Relaxed structures from a DFT study of the reaction O-H* + NiCp2 → O-Ni(C5H5)* + CpH (first ligand exchange) on α-cristobalite SiO2(101) with 4.9 single silanols per nm²

They can include metastable forms and reference structures, such as a clean host or a free molecule. Learned potentials proposed many of the starting structures, and made any amorphous part.

A slab (C5H20NiO64Si32, net moment 2 μB), relaxed in r2SCAN+rVV10 with the first 40 atoms held:
122
Lattice="12.8567 0 0 -2.0524 12.6918 0 0 0 27.5" pbc="T T F"
H 7.08 2.814 6
H 3.353 5.987 6
H -0.375 9.16 6
H 8.755 12.333 6
H 1.73 0.184 6.474
H 10.859 3.357 6.474
H 7.132 6.53 6.474
H 3.405 9.703 6.474
O 5.86 1.102 7.332
O 2.133 4.275 7.332
O 11.262 7.448 7.332
O 7.535 10.621 7.332
Si 6.589 2.542 7.355
Si 2.862 5.715 7.355
Si -0.866 8.888 7.355
Si 8.264 12.061 7.355
Si 2.254 0.294 7.843
O 9.266 0.518 7.774
Si 11.383 3.467 7.843
O 5.539 3.691 7.774
Si 7.656 6.64 7.843
O 1.812 6.864 7.774
Si 3.929 9.813 7.843
O 10.942 10.037 7.774
O 0 2.816 7.898
O 9.129 5.989 7.898
O 5.402 9.162 7.898
O 1.675 12.335 7.898
Si 5.232 0.017 8.345
O 2.383 1.84 8.29
Si 1.505 3.19 8.345
O 11.512 5.013 8.29
Si 10.634 6.363 8.345
O 7.785 8.186 8.29
Si 6.907 9.536 8.345
O 4.058 11.358 8.29
O 7.806 2.577 8.414
O 4.078 5.75 8.414
O 0.351 8.923 8.414
O 9.48 12.096 8.414
Si 1.646 8.065 8.85
Si 9.107 1.72 8.85
O 10.408 2.676 8.863
Si 5.377 4.893 8.858
O 6.681 5.846 8.864
O 2.954 9.014 8.866
Si 10.781 11.239 8.85
O -0.775 12.196 8.863
O 5.265 0.639 9.833
O 1.532 3.829 9.824
O 10.647 7.002 9.825
O 6.938 10.152 9.836
O 8.929 1.143 10.347
O 1.397 7.498 10.341
O 5.179 4.345 10.366
O 10.6 10.669 10.351
O 0.053 2.169 11.224
O 1.755 11.644 11.226
Si 4.599 0.368 11.274
Si 0.856 3.577 11.26
O 9.193 5.352 11.259
Si 9.986 6.765 11.273
O 5.465 8.509 11.273
Si 6.273 9.915 11.284
O 3.576 1.575 11.606
O -0.158 4.783 11.601
O 8.978 7.979 11.613
O 5.266 11.135 11.601
Si 9.385 1.364 11.883
Si 5.643 4.53 11.909
Si 1.915 7.666 11.863
Si 11.078 10.888 11.882
O 3.383 7.022 11.999
O 7.119 3.922 12.131
O -0.316 10.26 12.138
O 10.855 0.749 12.159
O 9.503 2.93 12.257
O 5.741 6.084 12.345
O 2.059 9.225 12.278
O -1.659 12.455 12.255
O 5.731 0.353 12.426
Si 12.405 1.133 12.369
O 2.013 3.565 12.389
Si 8.663 4.305 12.384
O 11.157 6.774 12.388
Si 4.894 7.458 12.375
O 7.425 9.911 12.421
Si 1.237 10.613 12.371
Si 3.337 2.703 12.744
O 8.322 0.596 12.822
O 4.6 3.706 12.837
Si -0.392 5.901 12.751
O 0.887 6.888 12.841
Si 8.78 9.094 12.775
O 10.01 10.143 12.835
Si 5.038 12.226 12.786
O -0.227 1.816 13.836
O 1.464 11.305 13.833
O 8.842 4.965 13.86
O 5.035 8.095 13.86
H 4.879 9.041 13.973
H 0.682 1.785 14.168
O 2.985 1.977 14.162
H 9.749 5.092 14.167
O -0.742 5.172 14.164
O 8.691 8.411 14.241
H 2.363 11.254 14.18
O 4.86 11.477 14.195
H 3.332 1.088 14.292
H -0.414 4.275 14.291
H 8.222 7.573 14.307
H 8.834 11.717 14.628
H 9.711 1.292 15.461
Ni 6.111 11.569 15.495
C 8.22 11.824 15.51
C 9.65 0.332 15.951
H 8.123 9.741 16.293
C 7.839 10.777 16.395
C 8.883 0.031 17.11
C 6.981 11.333 17.385
H 8.274 0.727 17.666
H 6.509 10.794 18.192

A slab (C5H20NiO64Si32, net moment 2 μB), relaxed in r2SCAN+rVV10 with the first 40 atoms held:
122
Lattice="12.8567 0 0 -2.0524 12.6918 0 0 0 27.5" pbc="T T F"
H 7.08 2.814 6
H 3.353 5.987 6
H -0.375 9.16 6
H 8.755 12.333 6
H 1.73 0.184 6.474
H 10.859 3.357 6.474
H 7.132 6.53 6.474
H 3.405 9.703 6.474
O 5.86 1.102 7.332
O 2.133 4.275 7.332
O 11.262 7.448 7.332
O 7.535 10.621 7.332
Si 6.589 2.542 7.355
Si 2.862 5.715 7.355
Si -0.866 8.888 7.355
Si 8.264 12.061 7.355
Si 2.254 0.294 7.843
O 9.266 0.518 7.774
Si 11.383 3.467 7.843
O 5.539 3.691 7.774
Si 7.656 6.64 7.843
O 1.812 6.864 7.774
Si 3.929 9.813 7.843
O 10.942 10.037 7.774
O 0 2.816 7.898
O 9.129 5.989 7.898
O 5.402 9.162 7.898
O 1.675 12.335 7.898
Si 5.232 0.017 8.345
O 2.383 1.84 8.29
Si 1.505 3.19 8.345
O 11.512 5.013 8.29
Si 10.634 6.363 8.345
O 7.785 8.186 8.29
Si 6.907 9.536 8.345
O 4.058 11.358 8.29
O 7.806 2.577 8.414
O 4.078 5.75 8.414
O 0.351 8.923 8.414
O 9.48 12.096 8.414
Si 9.105 1.722 8.849
Si 5.373 4.89 8.847
O 10.408 2.675 8.865
O 6.681 5.841 8.867
Si 1.651 8.065 8.852
O 2.954 9.02 8.864
Si 10.782 11.239 8.855
O -0.774 12.195 8.863
O 5.278 0.68 9.806
O 1.54 3.827 9.827
O 10.666 6.964 9.843
O 6.893 10.165 9.837
O 8.907 1.163 10.35
O 5.137 4.293 10.33
O 1.458 7.494 10.348
O 10.608 10.679 10.362
Si 4.625 0.381 11.242
O 0.104 2.148 11.234
O 1.82 11.64 11.185
Si 0.891 3.565 11.276
O 9.221 5.327 11.314
Si 10.041 6.728 11.309
O 5.573 8.449 11.316
Si 6.293 9.899 11.315
O 3.562 1.549 11.584
O -0.122 4.764 11.637
O 9.042 7.95 11.642
O 5.242 11.056 11.724
Si 5.656 4.456 11.85
Si 9.4 1.336 11.879
Si 1.977 7.683 11.872
Si -1.745 10.877 11.891
O 7.127 3.802 12.004
O 10.879 0.729 12.079
O 3.442 7.038 12.058
O -0.263 10.28 12.11
O 9.502 2.89 12.334
O 5.8 6.003 12.268
O 2.11 9.245 12.263
Si 1.291 10.628 12.342
O -1.643 12.441 12.292
O 5.789 0.424 12.352
Si 12.413 1.117 12.361
O 2.056 3.544 12.401
Si 8.636 4.254 12.367
O 11.203 6.719 12.429
Si 4.978 7.393 12.398
O 7.502 9.953 12.389
Si 3.365 2.661 12.742
O 8.376 0.533 12.825
O 4.648 3.647 12.831
Si -0.307 5.89 12.796
O 0.932 6.923 12.836
Si 8.81 9.088 12.772
Si 5.029 12.24 12.817
O 10.086 10.081 12.851
O 12.55 1.819 13.83
O 8.74 4.98 13.825
O 1.529 11.357 13.789
O 5.083 7.985 13.9
H 2.43 11.272 14.137
H 3.267 0.955 14.166
H 0.586 1.864 14.194
O 3.086 1.905 14.162
H 5.951 8.249 14.223
O 8.48 8.393 14.205
H -0.678 4.264 14.265
O -0.428 5.194 14.251
O 4.723 11.69 14.295
H 6.625 2.741 14.361
H 8.867 7.527 14.366
H 8.438 4.493 14.597
H 9.047 1.988 15.311
C 6.832 2.314 15.332
Ni 6.86 0.207 15.617
C 8.103 1.911 15.832
H 4.781 2.084 16.172
C 5.844 1.939 16.286
C 7.9 1.286 17.095
C 6.505 1.301 17.374
H 8.668 0.852 17.716
H 6.029 0.889 18.25
